Relaxed structures from a DFT study of gaseous Ge(OH)(OtBu); name: (tert-butoxo)(hydroxo)germanium

They can include metastable forms and fragments. An ion may have rearranged or come apart. Learned potentials proposed many of the starting structures.

The neutral form of Ge(OH)(OtBu) (4 C, 1 Ge, 10 H and 2 O atoms, singlet), relaxed in ωB97X-D3(BJ):
17
pbc="F F F"
Ge 0.288 0.438 2.526
O 1.047 -0.854 3.485
H 1.276 -1.615 2.932
C 0.234 -1.073 -1.303
C -0.069 0.029 -0.287
C -1.576 0.296 -0.22
C 0.693 1.309 -0.644
O 0.388 -0.466 0.982
H -0.291 -1.999 -1.025
H -0.088 -0.776 -2.314
H 1.314 -1.282 -1.325
H -1.966 0.608 -1.202
H -2.109 -0.615 0.093
H -1.802 1.098 0.502
H 0.471 2.113 0.078
H 1.778 1.12 -0.631
H 0.413 1.669 -1.646

The cation of Ge(OH)(OtBu) (4 C, 1 Ge, 10 H and 2 O atoms, charge +1, doublet), relaxed in ωB97X-D3(BJ):
17
pbc="F F F"
Ge 1.816 -0.707 1.394
O 1.956 -1.144 3.056
H 2.825 -1.401 3.408
C -0.101 -1.007 -1.255
C -0.333 0.133 -0.273
C -1.819 0.376 -0.006
C 0.399 1.409 -0.662
O 0.186 -0.301 1.05
H -0.575 -1.935 -0.902
H -0.528 -0.754 -2.237
H 0.98 -1.184 -1.404
H -2.295 0.703 -0.941
H -2.311 -0.546 0.335
H -1.957 1.159 0.752
H 0.279 2.184 0.109
H 1.477 1.212 -0.816
H 0.002 1.801 -1.609

The anion of Ge(OH)(OtBu) (4 C, 1 Ge, 10 H and 2 O atoms, charge -1, doublet), relaxed in ωB97X-D3(BJ):
17
pbc="F F F"
Ge 0.631 1.921 -1.858
O 1.529 0.677 -2.945
H 0.979 -0.115 -2.911
C -1.362 -1.056 0.384
C -0.269 0.006 0.181
C 1.115 -0.665 0.245
C -0.378 1.067 1.291
O -0.492 0.587 -1.079
H -1.267 -1.563 1.36
H -2.356 -0.582 0.324
H -1.298 -1.812 -0.416
H 1.9 0.083 0.052
H 1.296 -1.131 1.231
H 1.194 -1.441 -0.534
H 0.392 1.841 1.136
H -1.366 1.553 1.242
H -0.246 0.628 2.296

The neutral form of Ge(OtBu) (4 C, 1 Ge, 9 H and 1 O atoms, doublet), relaxed in ωB97X-D3(BJ):
15
pbc="F F F"
Ge 0 -1.473 -2.635
C 0.316 1.523 0.168
C 0.037 0.063 -0.186
C 1.048 -0.864 0.492
C -1.395 -0.323 0.19
O 0.192 -0.035 -1.618
H 1.336 1.8 -0.14
H 0.219 1.688 1.253
H -0.393 2.183 -0.354
H 2.071 -0.604 0.179
H 0.852 -1.913 0.215
H 0.985 -0.78 1.588
H -1.595 -1.372 -0.086
H -1.56 -0.216 1.274
H -2.114 0.323 -0.338

The cation of Ge(OtBu) (4 C, 1 Ge, 9 H and 1 O atoms, charge +1, singlet), relaxed in ωB97X-D3(BJ):
15
pbc="F F F"
Ge -1.074 -2.566 1.67
C 1.106 0.51 0.874
C -0.03 -0.07 0.045
C -1.219 0.869 -0.073
C 0.432 -0.617 -1.296
O -0.528 -1.26 0.818
H 1.512 1.389 0.353
H 0.751 0.834 1.863
H 1.921 -0.219 0.996
H -0.911 1.764 -0.634
H -1.57 1.193 0.918
H -2.048 0.394 -0.618
H -0.4 -1.09 -1.84
H 0.81 0.215 -1.908
H 1.248 -1.344 -1.169

The anion of Ge(OtBu) (4 C, 1 Ge, 9 H and 1 O atoms, charge -1, triplet), relaxed in ωB97X-D3(BJ):
15
pbc="F F F"
Ge 0.264 -2.766 1.366
C 1.309 0.357 0.481
C -0.126 -0.103 0.166
C -0.189 -0.649 -1.271
C -1.085 1.091 0.301
O -0.551 -1.074 1.087
H 1.997 -0.502 0.414
H 1.357 0.744 1.512
H 1.648 1.146 -0.214
H -1.215 -0.983 -1.496
H 0.11 0.113 -2.013
H 0.475 -1.524 -1.365
H -0.823 1.91 -0.393
H -1.054 1.477 1.333
H -2.116 0.763 0.092
